Relaxed point defects in ScHf3C3 (P2/m)

Each is one defect in a periodic cell, named by the atoms that it adds and removes. Nearby atoms may have rearranged, and its site needn't be the most stable one. Unless it was free, the lattice is the bulk crystal's, which may come from another functional.

O in place of one C atom (C35Hf36OSc12), relaxed in r2SCAN+rVV10:
84
Lattice="0 -9.8862 0 -10.8627 0 0.0385 -8.8533 0 -11.1532" pbc="T T T"
Sc -10.33 -8.224 -10.514
Hf -15.774 -6.588 -10.495
Sc -10.322 -4.943 -10.515
Hf -15.774 -3.299 -10.495
Sc -10.33 -1.662 -10.514
Hf -15.778 0 -10.496
C -17.22 -8.258 -9.698
C -11.869 -6.595 -9.706
C -17.185 -4.943 -9.682
C -11.869 -3.291 -9.706
C -17.22 -1.628 -9.698
C -11.847 0 -9.713
Hf -13.207 -8.24 -9.087
Sc -7.782 -6.587 -9.129
Hf -13.209 -4.943 -9.086
Sc -7.782 -3.299 -9.129
Hf -13.207 -1.646 -9.087
Sc -7.768 0 -9.128
Hf -16.397 -8.237 -7.594
Hf -10.947 -6.59 -7.604
Hf -16.395 -4.943 -7.589
Hf -10.947 -3.296 -7.604
Hf -16.397 -1.649 -7.594
Hf -10.947 0 -7.598
C -12.311 -8.239 -6.963
C -6.872 -6.592 -6.962
C -12.31 -4.943 -6.962
C -6.872 -3.294 -6.962
C -12.311 -1.648 -6.963
C -6.878 0 -6.971
Hf -8.383 -8.238 -6.202
Hf -13.828 -6.592 -6.192
Hf -8.383 -4.943 -6.2
Hf -13.828 -3.295 -6.192
Hf -8.383 -1.648 -6.202
Hf -13.827 0 -6.187
C -4.427 -8.241 -5.577
C -9.858 -6.592 -5.557
C -4.427 -4.943 -5.577
C -9.858 -3.295 -5.557
C -4.427 -1.646 -5.577
C -9.858 0 -5.557
Hf -11.333 -8.238 -4.913
Hf -5.888 -6.592 -4.923
Hf -11.333 -4.943 -4.915
Hf -5.888 -3.295 -4.923
Hf -11.333 -1.648 -4.913
Hf -5.889 0 -4.928
C -7.405 -8.239 -4.152
C -12.844 -6.592 -4.153
C -7.406 -4.943 -4.152
C -12.844 -3.294 -4.153
C -7.405 -1.648 -4.152
C -12.838 0 -4.143
Hf -3.319 -8.237 -3.521
Hf -8.769 -6.59 -3.511
Hf -3.321 -4.943 -3.526
Hf -8.769 -3.296 -3.511
Hf -3.319 -1.649 -3.521
Hf -8.769 0 -3.516
Hf -6.509 -8.24 -2.027
Sc -11.934 -6.587 -1.986
Hf -6.507 -4.943 -2.029
Sc -11.934 -3.299 -1.986
Hf -6.509 -1.646 -2.027
Sc -11.947 0 -1.987
C -2.496 -8.258 -1.417
C -7.847 -6.595 -1.409
C -2.531 -4.943 -1.433
C -7.847 -3.291 -1.409
C -2.496 -1.628 -1.417
C -7.869 0 -1.402
Sc -9.386 -8.224 -0.601
Hf -3.942 -6.588 -0.62
Sc -9.394 -4.943 -0.6
Hf -3.942 -3.299 -0.62
Sc -9.386 -1.662 -0.601
Hf -3.938 0 -0.619
C -5.431 -8.239 0.019
C 0 -6.627 0
C -5.431 -4.943 0.019
C 0 -3.259 0
C -5.431 -1.647 0.019
O 0 0 0
